Relaxed point defects in KErS2 (R-3m)

Each is one defect in a periodic cell, named by the atoms that it adds and removes. Nearby atoms may have rearranged, and its site needn't be the most stable one. Unless it was free, the lattice is the bulk crystal's, which may come from another functional.

S in place of one Er atom (Er11K12S25, charge -5), relaxed in r2SCAN:
48
Lattice="-7.9916 2.307 -7.307 -1.9979 -8.0744 -7.307 -9.9894 1.1535 7.307" pbc="T T T"
Er -9.937 -3.384 -10.942
S -6.067 -5.737 -9.494
S -7.986 -2.328 -9.485
S -10.018 -5.733 -9.441
S -11.882 -2.236 -9.438
K -4.123 -4.659 -7.271
K -15.993 -4.61 -7.333
K -13.901 -1.06 -7.251
K -9.881 -1.02 -7.326
K -11.942 -4.576 -7.208
K -8.081 -4.63 -7.186
K -6.089 -1.483 -7.14
S -7.234 -6.898 -5.459
S -14.018 -3.391 -5.167
S -9.97 -3.192 -5.184
S -3.812 -6.925 -5.072
S -17.977 -3.454 -5.118
S -11.988 0.051 -5.07
S -5.958 -3.447 -4.995
S -8.005 0.031 -5.041
Er -13.982 -5.703 -3.724
Er -14.19 1.539 -3.709
Er -5.978 -5.751 -3.603
Er -8.054 -2.381 -3.567
Er -11.989 -2.34 -3.648
Er -3.931 -2.267 -3.645
Er -16.007 -2.237 -3.646
Er -10.03 1.178 -3.635
Er -6.03 1.172 -3.6
S -14.041 -1.17 -2.283
S -1.905 -1.095 -2.248
S -12.197 -4.507 -2.124
S -7.796 -4.51 -2.053
S -10.011 -1.117 -2.115
S -5.969 -1.104 -2.132
S -11.975 2.361 -2.146
S -15.952 1.808 -1.643
K -12.341 -0.08 -0.166
K -11.87 -6.871 -0.066
K -10.024 -3.494 -0.068
K -3.716 -0.113 -0.134
K -8.009 0.133 0.14
S -10.688 1.132 1.795
S -8.018 -2.363 2.116
S -12.022 -2.306 2.167
S -14.159 1.159 2.23
S -7.947 1.005 3.033
Er -9.709 -0.74 3.58

S in place of one Er atom (Er11K12S25, charge -2, atomic moments summing to 0.7 μB), loosely relaxed in r2SCAN:
48
Lattice="-7.9916 2.307 -7.307 -1.9979 -8.0744 -7.307 -9.9894 1.1535 7.307" pbc="T T T"
Er -9.963 -3.435 -10.971
S -9.946 -5.743 -9.49
S -5.979 -5.745 -9.501
S -11.92 -2.283 -9.508
S -7.963 -2.31 -9.499
K -15.954 -4.569 -7.353
K -11.907 -4.516 -7.317
K -13.88 -1.096 -7.288
K -9.93 -1.08 -7.305
K -8.025 -4.637 -7.215
K -4.085 -4.571 -7.245
K -6 -1.254 -7.245
S -7.806 -6.998 -5.187
S -9.962 -3.268 -5.186
S -3.937 -6.903 -5.102
S -13.943 -3.472 -5.13
S -5.98 -3.453 -5.091
S -17.943 -3.44 -5.134
S -11.938 0.025 -5.093
S -7.946 0.038 -5.102
S -11.199 -6.485 -3.816
Er -15.952 -2.291 -3.673
Er -11.899 -2.326 -3.675
Er -3.976 -2.3 -3.656
Er -13.955 1.235 -3.674
Er -9.949 1.174 -3.653
Er -5.958 1.161 -3.663
Er -6.074 -5.764 -3.622
Er -13.905 -5.743 -3.6
Er -8.028 -2.383 -3.621
S -13.987 -1.157 -2.263
S -1.993 -1.152 -2.189
S -5.936 -1.112 -2.203
S -7.809 -4.512 -2.084
S -9.956 -1.11 -2.148
S -11.93 2.31 -2.149
S -12.157 -4.424 -2.009
S -15.899 2.062 -2.007
K -12.148 -0.095 -0.133
K -11.911 -6.879 -0.037
K -9.933 -3.464 -0.048
K -7.867 0.021 -0.007
K -3.899 0.01 0.003
S -10.243 1.013 1.797
S -11.959 -2.299 2.19
S -7.979 -2.267 2.176
S -13.966 1.17 2.194
Er -9.927 -1.101 3.707

S in place of one Er atom (Er11K12S25, charge -4, atomic moments summing to 0.7 μB), relaxed in r2SCAN:
48
Lattice="-7.9916 2.307 -7.307 -1.9979 -8.0744 -7.307 -9.9894 1.1535 7.307" pbc="T T T"
Er -9.96 -3.395 -10.964
S -10.008 -5.73 -9.47
S -6.035 -5.726 -9.526
S -11.917 -2.258 -9.477
S -7.992 -2.295 -9.526
K -16.016 -4.591 -7.366
K -11.96 -4.56 -7.251
K -8.042 -4.599 -7.257
K -4.088 -4.611 -7.292
K -9.913 -1.034 -7.33
K -6.065 -1.476 -7.126
S -7.479 -6.94 -5.439
S -14.014 -3.394 -5.184
S -9.959 -3.231 -5.204
S -3.891 -6.906 -5.098
S -17.979 -3.438 -5.141
S -11.983 0.048 -5.084
S -7.994 0.042 -5.074
S -5.973 -3.475 -5.022
Er -13.929 -5.703 -3.735
Er -11.958 -2.345 -3.672
Er -15.995 -2.246 -3.669
Er -10.018 1.178 -3.653
Er -14.134 1.411 -3.669
Er -6.049 -5.772 -3.633
Er -8.054 -2.371 -3.589
Er -3.952 -2.276 -3.648
Er -6.012 1.176 -3.634
S -14.017 -1.138 -2.293
S -5.965 -1.091 -2.167
S -1.936 -1.093 -2.243
S -11.988 2.341 -2.157
S -12.192 -4.49 -2.132
S -7.793 -4.493 -2.069
S -9.998 -1.106 -2.138
S -16.004 1.765 -1.667
K -11.906 -6.851 -0.073
K -10.006 -3.473 -0.083
K -12.245 -0.072 -0.131
K -3.772 -0.054 -0.109
K -5.907 -3.349 0.031
K -7.985 0.176 0.198
S -10.483 1.112 1.842
S -8.005 -2.315 2.122
S -12.002 -2.293 2.171
S -14.096 1.163 2.201
Er -9.802 -0.866 3.606
S -7.939 0.992 3.612

K in place of one S atom (Er12K13S23, charge +1), loosely relaxed in r2SCAN:
48
Lattice="-7.9916 2.307 -7.307 -1.9979 -8.0744 -7.307 -9.9894 1.1535 7.307" pbc="T T T"
Er -9.998 -3.469 -10.994
S -5.992 -5.814 -9.492
S -11.972 -2.311 -9.527
S -8.033 -2.283 -9.49
K -9.959 -5.742 -7.552
K -16.068 -4.609 -7.327
K -12.507 -4.365 -7.312
K -7.467 -4.313 -7.297
K -9.993 -1.129 -7.331
S -8.014 -6.906 -5.223
S -9.988 -3.483 -5.221
S -3.995 -6.919 -5.134
S -18.002 -3.473 -5.114
S -14.07 -3.425 -5.061
S -5.902 -3.408 -5.064
S -11.987 0 -5.131
S -7.991 0.001 -5.133
Er -13.977 -5.774 -3.678
Er -9.983 -5.763 -3.686
Er -5.996 -5.77 -3.694
Er -12.001 -2.311 -3.677
Er -7.994 -2.307 -3.694
Er -13.996 1.145 -3.676
Er -9.992 1.153 -3.712
Er -6.008 1.152 -3.684
Er -16.035 -2.334 -3.6
Er -3.946 -2.28 -3.633
S -11.974 -4.62 -2.237
S -7.983 -4.609 -2.22
S -13.991 -1.156 -2.194
S -10.002 -1.166 -2.242
S -5.987 -1.139 -2.221
S -1.961 -1.131 -2.203
S -15.982 2.322 -2.237
S -12.005 2.303 -2.242
K -13.897 -3.47 -0.022
K -10.023 -3.537 -0.021
K -5.983 -3.453 -0.012
K -8.031 -0.566 -0.004
K -12.002 -0.007 -0.029
K -3.978 -0.013 -0.023
K -15.949 0.08 -0.022
S -9.957 1.172 2.084
S -8.004 -2.394 2.244
S -11.96 -2.326 2.182
S -13.99 1.187 2.184
Er -9.992 -1.144 3.63
K -9.994 1.154 7.296

K in place of one S atom (Er12K13S23, charge +3), relaxed in r2SCAN:
48
Lattice="-7.9916 2.307 -7.307 -1.9979 -8.0744 -7.307 -9.9894 1.1535 7.307" pbc="T T T"
K -9.979 -5.765 -14.588
S -11.882 -4.67 -12.29
Er -9.97 -3.094 -11.24
S -6.112 -5.832 -9.472
S -11.883 -2.372 -9.5
S -8.113 -2.376 -9.473
K -10.049 -5.753 -9.303
K -15.975 -4.589 -7.329
K -4.014 -4.624 -7.307
K -9.975 -1.154 -7.299
K -6.013 -1.168 -7.304
K -12.219 -4.471 -7.083
K -7.782 -4.498 -7.079
S -12.187 -0.116 -5.229
S -7.972 -6.936 -5.102
S -9.993 -3.441 -5.102
S -18.07 -3.515 -4.988
S -14.069 -3.472 -5.013
S -5.927 -3.424 -5.03
S -7.986 0.116 -4.984
Er -10.328 0.953 -3.953
Er -5.673 0.984 -3.92
Er -13.907 -5.782 -3.587
Er -5.97 -5.775 -3.625
Er -9.953 -5.75 -3.639
Er -12.051 -2.365 -3.595
Er -16.029 -2.329 -3.559
Er -7.985 -2.285 -3.626
Er -3.976 -2.291 -3.571
Er -14.068 1.127 -3.597
S -7.969 -4.602 -2.186
S -9.969 -1.044 -2.221
S -5.998 -1.038 -2.188
S -11.875 2.268 -2.221
S -11.968 -4.613 -2.144
S -14.01 -1.167 -2.139
S -1.983 -1.148 -2.135
S -15.971 2.321 -2.141
K -11.932 0.035 -0.086
K -9.965 -3.464 -0.023
K -6.07 -3.503 -0.032
K -3.987 0.011 0.007
K -7.981 -0.26 0.214
S -11.97 -2.109 2.095
S -13.812 1.074 2.098
S -9.952 1.177 2.198
S -8.042 -2.368 2.287
Er -9.958 -1.076 3.717

K in place of one S atom (Er12K13S23, charge +2, atomic moments summing to 0.5 μB), loosely relaxed in r2SCAN:
48
Lattice="-7.9916 2.307 -7.307 -1.9979 -8.0744 -7.307 -9.9894 1.1535 7.307" pbc="T T T"
Er -9.996 -3.349 -11.062
S -6.022 -5.824 -9.495
S -11.955 -2.323 -9.517
S -8.056 -2.303 -9.492
K -9.955 -5.741 -7.492
K -16.067 -4.599 -7.331
K -12.519 -4.358 -7.294
K -7.451 -4.303 -7.279
K -9.986 -1.122 -7.33
S -8.011 -6.905 -5.224
S -9.986 -3.483 -5.222
S -12.027 -0.022 -5.161
S -3.968 -6.935 -5.103
S -18.026 -3.486 -5.074
S -14.079 -3.429 -5.053
S -7.991 0.032 -5.104
S -5.897 -3.405 -5.049
Er -10.098 1.092 -3.783
Er -5.902 1.093 -3.755
Er -13.957 -5.767 -3.669
Er -9.973 -5.758 -3.675
Er -5.986 -5.769 -3.692
Er -12.019 -2.331 -3.668
Er -7.989 -2.299 -3.693
Er -14.023 1.139 -3.668
Er -16.031 -2.332 -3.595
Er -3.952 -2.282 -3.613
S -11.971 -4.62 -2.229
S -7.977 -4.605 -2.225
S -13.996 -1.159 -2.189
S -10.003 -1.142 -2.249
S -5.99 -1.116 -2.21
S -1.952 -1.127 -2.207
S -15.982 2.324 -2.228
S -11.986 2.289 -2.249
K -13.909 -3.476 -0.024
K -10.016 -3.541 -0.024
K -5.998 -3.461 -0.02
K -8.032 -0.581 0.012
K -12.001 -0.008 -0.049
K -3.966 -0.011 -0.023
K -15.958 0.072 -0.023
S -9.954 1.174 2.08
S -11.966 -2.281 2.158
S -13.953 1.159 2.159
S -8.012 -2.401 2.251
Er -9.976 -1.129 3.638
K -9.992 1.155 7.298

Er in place of one S atom (Er13K12S23, charge +1, atomic moments summing to 1.8 μB), loosely relaxed in r2SCAN:
48
Lattice="-7.9916 2.307 -7.307 -1.9979 -8.0744 -7.307 -9.9894 1.1535 7.307" pbc="T T T"
S -11.799 -4.723 -12.249
Er -9.729 -3.159 -11.308
S -11.859 -2.42 -9.597
S -6.037 -5.777 -9.459
Er -11.178 -5.097 -9.494
S -7.983 -2.254 -9.525
K -9.971 -1.252 -7.371
K -15.936 -4.654 -7.328
K -7.969 -4.59 -7.279
K -12.193 -4.437 -6.844
S -12.141 -0.163 -5.264
S -17.869 -3.472 -5.181
S -7.901 -0.109 -5.211
S -7.951 -6.94 -5.129
S -9.978 -3.468 -5.075
S -5.942 -3.493 -5.132
S -14.063 -3.457 -4.987
Er -10.086 0.775 -4.026
Er -9.957 -5.779 -3.652
Er -5.993 -5.775 -3.697
Er -7.937 -2.348 -3.673
Er -3.968 -2.295 -3.665
Er -13.964 1.133 -3.681
Er -5.991 1.151 -3.672
Er -14.014 -5.798 -3.569
Er -12.012 -2.372 -3.576
Er -15.981 -2.278 -3.598
S -11.826 2.259 -2.288
S -7.934 -4.658 -2.207
S -9.955 -1.175 -2.238
S -5.972 -1.161 -2.209
S -1.988 -1.181 -2.153
S -13.953 -1.139 -2.158
S -15.92 2.305 -2.188
S -11.963 -4.649 -2.146
K -6.063 -3.501 -0.051
K -9.918 -3.436 -0.056
K -11.923 0.1 -0.064
K -13.968 -3.481 -0.01
K -15.911 -0.028 -0.021
K -7.962 -0.033 0.016
K -3.994 -0.013 -0.013
K -17.922 3.414 -0.003
S -11.946 -2.085 2.036
S -7.984 -2.302 2.199
S -13.986 1.181 2.211
S -9.983 1.196 2.219
Er -9.928 -1.069 3.657

Er in place of one S atom (Er13K12S23, charge +3), loosely relaxed in r2SCAN:
48
Lattice="-7.9916 2.307 -7.307 -1.9979 -8.0744 -7.307 -9.9894 1.1535 7.307" pbc="T T T"
Er -10.017 -3.511 -11.334
S -5.932 -5.819 -9.537
S -11.883 -2.438 -9.414
S -8.116 -2.442 -9.392
Er -10.005 -3.553 -8.12
K -16.07 -4.617 -7.367
K -5.986 -1.171 -7.284
K -12.558 -4.947 -7.177
K -7.412 -4.906 -7.143
K -9.918 -0.57 -7.145
S -9.966 -3.492 -5.462
S -4.051 -6.986 -5.174
S -7.99 -7.008 -5.122
S -17.963 -3.506 -5.148
S -14.036 -3.452 -5.123
S -12.033 -0.002 -5.12
S -5.886 -3.489 -5.049
S -7.951 0.092 -5.008
Er -6.058 -5.851 -3.656
Er -13.939 -5.779 -3.672
Er -9.981 -5.848 -3.715
Er -15.968 -2.361 -3.671
Er -12.032 -2.309 -3.702
Er -7.916 -2.292 -3.682
Er -3.948 -2.263 -3.671
Er -14.063 1.086 -3.661
Er -10.1 1.098 -3.669
Er -5.878 1.119 -3.683
S -11.915 -4.604 -2.297
S -8.014 -4.622 -2.282
S -9.982 -1.199 -2.286
S -14.009 -1.213 -2.211
S -5.968 -1.161 -2.22
S -1.981 -1.13 -2.23
S -12.055 2.24 -2.234
S -16.02 2.271 -2.209
K -11.938 -6.874 -0.069
K -13.89 -3.485 -0.078
K -9.938 -3.454 -0.081
K -12.01 -0.11 -0.058
K -6.047 -3.471 -0.008
K -4.032 -0.055 -0.044
K -8.002 -0.003 -0.047
S -8.058 -2.37 2.213
S -11.981 -2.317 2.158
S -13.96 1.15 2.164
S -9.983 1.066 2.17
Er -10 -1.146 3.628

Er in place of one S atom (Er13K12S23, charge +5), loosely relaxed in r2SCAN:
48
Lattice="-7.9916 2.307 -7.307 -1.9979 -8.0744 -7.307 -9.9894 1.1535 7.307" pbc="T T T"
S -11.68 -4.733 -12.127
Er -9.637 -2.984 -11.476
Er -11.395 -4.811 -9.65
S -11.852 -2.41 -9.536
S -8.119 -2.398 -9.499
S -6.075 -5.822 -9.44
K -15.937 -4.593 -7.312
K -9.937 -1.189 -7.317
K -7.865 -4.569 -7.175
K -12.18 -4.482 -6.749
S -12.191 -0.186 -5.264
S -7.94 -6.976 -5.101
S -17.923 -3.504 -5.109
S -9.96 -3.442 -5.065
S -5.901 -3.448 -5.089
S -7.93 0.038 -5.075
S -14.072 -3.464 -4.954
Er -10.23 0.687 -4.067
Er -5.74 1.045 -3.818
Er -6.15 -5.665 -3.745
Er -3.94 -2.207 -3.665
Er -14.115 1.054 -3.69
Er -9.97 -5.762 -3.615
Er -7.942 -2.294 -3.643
Er -13.936 -5.776 -3.526
Er -12.046 -2.403 -3.547
Er -15.967 -2.335 -3.527
S -7.938 -4.616 -2.203
S -9.953 -1.079 -2.22
S -5.951 -1.104 -2.218
S -15.905 2.299 -2.161
S -11.673 2.322 -2.203
S -11.942 -4.639 -2.108
S -1.989 -1.184 -2.131
S -13.969 -1.122 -2.137
K -9.895 -3.421 -0.087
K -11.931 0.116 -0.085
K -6.106 -3.516 -0.023
K -13.974 -3.446 -0.024
K -15.973 -0.018 -0.01
K -3.988 -0.035 -0.013
K -17.905 3.419 -0.016
K -7.959 -0.159 0.12
S -11.922 -1.991 2.004
S -13.862 1.143 2.145
S -9.946 1.178 2.238
S -8.063 -2.362 2.27
Er -9.935 -1.02 3.722

Er in place of one S atom (Er13K12S23, charge -1, atomic moments summing to 1.7 μB), loosely relaxed in r2SCAN:
48
Lattice="-7.9916 2.307 -7.307 -1.9979 -8.0744 -7.307 -9.9894 1.1535 7.307" pbc="T T T"
S -11.852 -4.699 -12.286
Er -9.749 -3.193 -11.271
S -11.853 -2.389 -9.57
S -6.038 -5.758 -9.46
S -7.95 -2.249 -9.53
Er -11.209 -5.088 -9.434
K -9.955 -1.247 -7.375
K -15.929 -4.672 -7.327
K -3.985 -4.653 -7.309
K -7.982 -4.59 -7.287
K -12.161 -4.449 -6.846
S -12.111 -0.177 -5.303
S -17.853 -3.447 -5.201
S -7.924 -0.149 -5.232
S -7.962 -6.944 -5.137
S -9.97 -3.468 -5.077
S -5.945 -3.494 -5.142
S -14.05 -3.443 -5.013
Er -10.074 0.818 -3.998
Er -9.946 -5.786 -3.652
Er -5.962 -5.785 -3.681
Er -7.924 -2.354 -3.678
Er -3.979 -2.319 -3.664
Er -13.92 1.14 -3.686
Er -14.045 -5.784 -3.585
Er -12.001 -2.361 -3.588
Er -15.96 -2.274 -3.621
Er -6.059 1.182 -3.648
S -11.857 2.247 -2.288
S -7.933 -4.669 -2.195
S -9.945 -1.176 -2.233
S -5.98 -1.161 -2.18
S -1.981 -1.158 -2.166
S -15.922 2.291 -2.179
S -11.961 -4.644 -2.139
S -13.946 -1.145 -2.142
K -6.057 -3.503 -0.06
K -9.914 -3.431 -0.052
K -11.909 0.103 -0.066
K -15.911 -0.031 -0.015
K -7.982 0.001 0.005
K -3.987 -0.006 -0.006
K -17.927 3.407 0.011
S -11.95 -2.115 2.008
S -7.971 -2.295 2.191
S -13.989 1.162 2.195
S -10.005 1.187 2.244
Er -9.938 -1.093 3.651

Er in place of one S atom (Er13K12S23, charge -3), loosely relaxed in r2SCAN:
48
Lattice="-7.9916 2.307 -7.307 -1.9979 -8.0744 -7.307 -9.9894 1.1535 7.307" pbc="T T T"
Er -9.936 -3.357 -11.329
S -11.83 -2.501 -9.55
S -8.054 -2.325 -9.521
S -6.061 -5.772 -9.447
Er -11.027 -5.122 -9.08
K -15.925 -4.651 -7.32
K -9.978 -1.235 -7.331
K -7.92 -4.565 -7.196
K -12.266 -4.418 -6.712
S -4.023 -6.913 -5.368
S -7.905 -0.099 -5.258
S -17.868 -3.473 -5.199
S -12.032 -0.082 -5.231
S -7.99 -6.924 -5.137
S -5.958 -3.456 -5.134
S -9.979 -3.447 -5.062
S -14.103 -3.407 -4.945
Er -9.946 1.072 -3.97
Er -5.914 -5.789 -3.711
Er -6.028 1.145 -3.673
Er -14.018 -5.804 -3.554
Er -9.941 -5.777 -3.631
Er -3.951 -2.374 -3.636
Er -11.963 -2.264 -3.58
Er -7.946 -2.317 -3.649
Er -16.027 -2.238 -3.599
Er -13.881 1.183 -3.649
S -7.913 -4.646 -2.164
S -5.982 -1.167 -2.172
S -9.934 -1.09 -2.218
S -15.918 2.304 -2.161
S -11.719 2.311 -2.233
S -11.961 -4.613 -2.14
S -1.984 -1.182 -2.113
S -13.945 -1.096 -2.136
K -6.008 -3.476 -0.019
K -13.978 -3.406 -0.04
K -9.935 -3.416 -0.037
K -15.925 -0.024 -0.019
K -7.982 -0.011 0.029
K -4.052 -0.032 -0.03
K -11.908 0.095 -0.026
K -17.92 3.433 -0.032
S -11.958 -2.161 2.054
S -7.966 -2.283 2.192
S -13.987 1.165 2.2
S -10.004 1.17 2.252
Er -9.972 -1.138 3.669

Er in place of one S atom (Er13K12S23, charge +2, atomic moments summing to 1.1 μB), loosely relaxed in r2SCAN:
48
Lattice="-7.9916 2.307 -7.307 -1.9979 -8.0744 -7.307 -9.9894 1.1535 7.307" pbc="T T T"
S -11.806 -4.722 -12.24
Er -9.708 -3.17 -11.366
S -11.844 -2.437 -9.582
Er -11.261 -5.028 -9.462
S -8.009 -2.277 -9.536
S -6.043 -5.781 -9.45
K -9.959 -1.241 -7.371
K -15.93 -4.65 -7.329
K -7.96 -4.59 -7.273
K -12.199 -4.447 -6.788
S -12.143 -0.158 -5.257
S -17.869 -3.491 -5.181
S -7.889 -0.09 -5.198
S -7.953 -6.956 -5.129
S -9.973 -3.461 -5.077
S -5.925 -3.485 -5.129
S -14.072 -3.454 -4.974
Er -10.074 0.757 -4.069
Er -6.022 -5.762 -3.754
Er -7.937 -2.352 -3.664
Er -3.962 -2.255 -3.675
Er -14.01 1.106 -3.693
Er -5.956 1.137 -3.674
Er -14.002 -5.787 -3.556
Er -9.959 -5.777 -3.649
Er -12.016 -2.374 -3.569
Er -15.982 -2.288 -3.58
S -9.955 -1.158 -2.25
S -11.791 2.256 -2.272
S -7.92 -4.663 -2.218
S -5.964 -1.16 -2.215
S -1.991 -1.186 -2.154
S -13.954 -1.131 -2.156
S -15.915 2.304 -2.191
S -11.955 -4.648 -2.144
K -9.903 -3.434 -0.077
K -11.93 0.093 -0.054
K -13.966 -3.478 -0.019
K -6.067 -3.51 -0.045
K -15.92 -0.025 -0.025
K -7.967 -0.046 0.022
K -3.989 -0.016 -0.014
K -17.917 3.415 -0.011
S -11.945 -2.086 2.039
S -7.998 -2.314 2.203
S -13.977 1.189 2.21
S -9.981 1.191 2.225
Er -9.933 -1.07 3.664

Er in place of one S atom (Er13K12S23, charge +4, atomic moments summing to 0.5 μB), relaxed in r2SCAN:
48
Lattice="-7.9916 2.307 -7.307 -1.9979 -8.0744 -7.307 -9.9894 1.1535 7.307" pbc="T T T"
Er -10.01 -3.392 -11.352
S -5.954 -5.837 -9.546
S -11.876 -2.456 -9.401
S -8.142 -2.475 -9.376
Er -10.02 -3.49 -8.036
K -16.081 -4.601 -7.376
K -5.984 -1.181 -7.285
K -12.596 -4.954 -7.162
K -9.885 -0.514 -7.15
K -7.39 -4.898 -7.128
S -9.961 -3.457 -5.438
S -12.082 -0.04 -5.169
S -7.998 -7.01 -5.124
S -4.016 -6.99 -5.124
S -17.994 -3.514 -5.096
S -14.048 -3.454 -5.124
S -5.881 -3.492 -5.034
S -7.954 0.124 -4.979
Er -5.772 1.047 -3.777
Er -6.066 -5.86 -3.661
Er -13.911 -5.768 -3.668
Er -9.975 -5.847 -3.7
Er -15.96 -2.37 -3.668
Er -12.057 -2.326 -3.69
Er -7.905 -2.277 -3.671
Er -3.948 -2.263 -3.668
Er -10.207 1.033 -3.75
Er -14.083 1.076 -3.657
S -11.911 -4.603 -2.287
S -8.01 -4.616 -2.288
S -9.991 -1.191 -2.296
S -14.02 -1.215 -2.204
S -5.954 -1.147 -2.217
S -1.975 -1.122 -2.242
S -12.043 2.226 -2.246
S -16.02 2.271 -2.207
K -11.931 -6.856 -0.063
K -13.897 -3.489 -0.079
K -9.937 -3.464 -0.087
K -11.994 -0.112 -0.093
K -6.072 -3.483 -0.021
K -8.001 -0.085 -0.003
K -4.024 -0.042 -0.045
S -11.979 -2.275 2.129
S -13.896 1.115 2.116
S -8.072 -2.381 2.225
S -9.966 1.072 2.168
Er -9.988 -1.122 3.627

Er in place of one K atom (Er13K11S24, charge +2), relaxed in r2SCAN:
48
Lattice="-7.9916 2.307 -7.307 -1.9979 -8.0744 -7.307 -9.9894 1.1535 7.307" pbc="T T T"
Er -9.981 -3.458 -11.048
S -9.996 -5.772 -9.615
S -11.989 -2.366 -9.573
S -6.06 -5.741 -9.549
S -8.001 -2.38 -9.549
K -11.966 -4.654 -7.307
K -15.839 -4.625 -7.298
K -8.046 -4.644 -7.326
K -4.046 -4.531 -7.309
K -10.051 -1.287 -7.32
K -5.946 -1.239 -7.309
S -3.862 -7.004 -5.415
S -18.111 -3.536 -5.422
S -7.997 0.152 -5.41
S -5.996 -3.463 -5.126
S -12.028 -0.026 -5.114
S -8.054 -6.938 -5.048
S -13.937 -3.487 -5.041
S -10.037 -3.506 -5.049
Er -6.034 -5.758 -3.68
Er -15.95 -2.287 -3.663
Er -8.003 -2.347 -3.682
Er -9.979 1.161 -3.748
Er -5.987 1.16 -3.741
Er -13.991 -5.776 -3.57
Er -10.007 -5.777 -3.563
Er -11.976 -2.267 -3.628
Er -4.034 -2.332 -3.648
Er -13.944 1.142 -3.628
S -9.942 -1.11 -2.262
S -6.044 -1.128 -2.268
S -11.926 2.325 -2.259
S -7.956 -4.594 -2.2
S -13.985 -1.155 -2.185
S -11.984 -4.772 -1.894
S -1.865 -1.078 -1.885
S -16.116 2.387 -1.896
K -5.996 -3.463 -0.004
K -9.927 -3.329 0.01
K -11.934 0.027 0.014
K -8.014 0.037 -0.002
K -4.141 0.009 -0.009
S -11.98 -2.235 2.239
S -13.919 1.122 2.24
S -7.989 -2.251 2.264
S -9.987 1.153 2.302
Er -9.999 -1.158 3.737
Er -9.99 1.151 7.302
